Relaxed surfaces of Pt2SnGe2 (P63/mmc)

Miller indices refer to the conventional cell with roughly a = 4.2 Å, c = 12.5 Å. A slab's termination, or an adsorbate's site, needn't be the most stable one. Unless it was free, the lattice is the bulk crystal's, which may come from another functional.

A (0001) slab (4 Ge, 4 Pt and 2 Sn atoms), relaxed in RPBE:
10
Lattice="4.2387 0 0 -2.1194 3.6708 0 0 0 25.3869" pbc="T T F"
Ge 0 2.447 7.306
Pt 2.119 1.224 8.044
Sn 0 0 9.509
Pt 2.119 1.224 10.964
Ge 0 2.447 11.841
Ge 2.119 1.224 13.546
Pt 0 2.447 14.423
Sn 0 0 15.878
Pt 0 2.447 17.343
Ge 2.119 1.224 18.081

A (0001) slab with CO added as an adsorbate (1 C, 12 Ge, 1 O, 12 Pt and 6 Sn atoms), relaxed in RPBE with the first 21 atoms held:
32
Lattice="0 7.3417 0 -6.3581 3.6708 0 0 0 25.3869" pbc="T T F"
Ge -4.239 2.447 6.056
Ge 0 2.447 6.056
Ge -2.119 6.118 6.056
Pt -2.119 1.224 6.794
Pt -4.239 4.894 6.794
Pt 0 4.894 6.794
Sn 0 0 8.259
Sn -2.119 3.671 8.259
Sn -4.239 7.342 8.259
Pt -2.119 1.224 9.714
Pt -4.239 4.894 9.714
Pt 0 4.894 9.714
Ge -4.239 2.447 10.591
Ge 0 2.447 10.591
Ge -2.119 6.118 10.591
Ge -2.119 1.224 12.296
Ge -4.239 4.894 12.296
Ge 0 4.894 12.296
Pt -4.239 2.447 13.173
Pt 0 2.447 13.173
Pt -2.119 6.118 13.173
Sn 0 0.021 14.568
Sn -2.062 3.66 14.652
Sn -4.296 7.331 14.652
Pt -2.104 6.113 16.064
Pt -4.255 9.783 16.064
Pt 0 2.379 16.214
Ge -4.135 4.832 16.846
Ge -2.223 8.503 16.846
Ge 0 5.288 17.185
C 0 3.319 18.033
O 0 2.978 19.172

A (0001) slab with CO added as an adsorbate (1 C, 12 Ge, 1 O, 12 Pt and 6 Sn atoms), relaxed in RPBE with the first 21 atoms held:
32
Lattice="0 7.3417 0 -6.3581 3.6708 0 0 0 25.3869" pbc="T T F"
Ge -4.239 2.447 6.056
Ge 0 2.447 6.056
Ge -2.119 6.118 6.056
Pt -2.119 1.224 6.794
Pt -4.239 4.894 6.794
Pt 0 4.894 6.794
Sn 0 0 8.259
Sn -2.119 3.671 8.259
Sn -4.239 7.342 8.259
Pt -2.119 1.224 9.714
Pt -4.239 4.894 9.714
Pt 0 4.894 9.714
Ge -4.239 2.447 10.591
Ge 0 2.447 10.591
Ge -2.119 6.118 10.591
Ge -2.119 1.224 12.296
Ge -4.239 4.894 12.296
Ge 0 4.894 12.296
Pt -4.239 2.447 13.173
Pt 0 2.447 13.173
Pt -2.119 6.118 13.173
Sn 0 0.033 14.598
Sn -2.09 3.654 14.599
Sn -4.268 7.326 14.599
Pt -4.24 2.449 16.024
Pt -2.119 6.119 16.024
Pt -6.357 6.114 16.177
Ge -3.988 4.751 16.972
Ge 0 5.192 16.983
Ge -2.375 8.42 16.977
C -0.006 2.458 18.067
O -0.007 2.459 19.232

A (0001) slab with CO added as an adsorbate (1 C, 12 Ge, 1 O, 12 Pt and 6 Sn atoms), relaxed in RPBE with the first 21 atoms held:
32
Lattice="0 7.3417 0 -6.3581 3.6708 0 0 0 25.3869" pbc="T T F"
Ge -4.239 2.447 6.056
Ge 0 2.447 6.056
Ge -2.119 6.118 6.056
Pt -2.119 1.224 6.794
Pt -4.239 4.894 6.794
Pt 0 4.894 6.794
Sn 0 0 8.259
Sn -2.119 3.671 8.259
Sn -4.239 7.342 8.259
Pt -2.119 1.224 9.714
Pt -4.239 4.894 9.714
Pt 0 4.894 9.714
Ge -4.239 2.447 10.591
Ge 0 2.447 10.591
Ge -2.119 6.118 10.591
Ge -2.119 1.224 12.296
Ge -4.239 4.894 12.296
Ge 0 4.894 12.296
Pt -4.239 2.447 13.173
Pt 0 2.447 13.173
Pt -2.119 6.118 13.173
Sn 0 0.013 14.618
Sn -2.13 3.664 14.617
Sn -4.228 7.335 14.617
Pt -4.229 2.452 16.111
Pt -6.357 6.106 16.111
Pt -2.129 6.123 16.111
Ge -2.118 1.223 16.846
Ge -4.238 4.894 16.846
Ge 0 4.894 16.893
C -6.335 8.543 18.994
O -6.301 8.508 20.145

A (0001) slab (12 Ge, 12 Pt and 6 Sn atoms), relaxed in RPBE with the first 21 atoms held:
30
Lattice="0 7.3417 0 -6.3581 3.6708 0 0 0 25.3869" pbc="T T F"
Ge -4.239 2.447 6.056
Ge 0 2.447 6.056
Ge -2.119 6.118 6.056
Pt -2.119 1.224 6.794
Pt -4.239 4.894 6.794
Pt 0 4.894 6.794
Sn 0 0 8.259
Sn -2.119 3.671 8.259
Sn -4.239 7.342 8.259
Pt -2.119 1.224 9.714
Pt -4.239 4.894 9.714
Pt 0 4.894 9.714
Ge -4.239 2.447 10.591
Ge 0 2.447 10.591
Ge -2.119 6.118 10.591
Ge -2.119 1.224 12.296
Ge -4.239 4.894 12.296
Ge 0 4.894 12.296
Pt -4.239 2.447 13.173
Pt 0 2.447 13.173
Pt -2.119 6.118 13.173
Sn 0 0.008 14.614
Sn -2.12 3.674 14.609
Sn -4.238 7.345 14.609
Pt -4.237 2.457 16.096
Pt 0 2.465 16.103
Pt -2.121 6.128 16.096
Ge -2.118 1.234 16.847
Ge -4.24 4.905 16.847
Ge 0 4.914 16.845
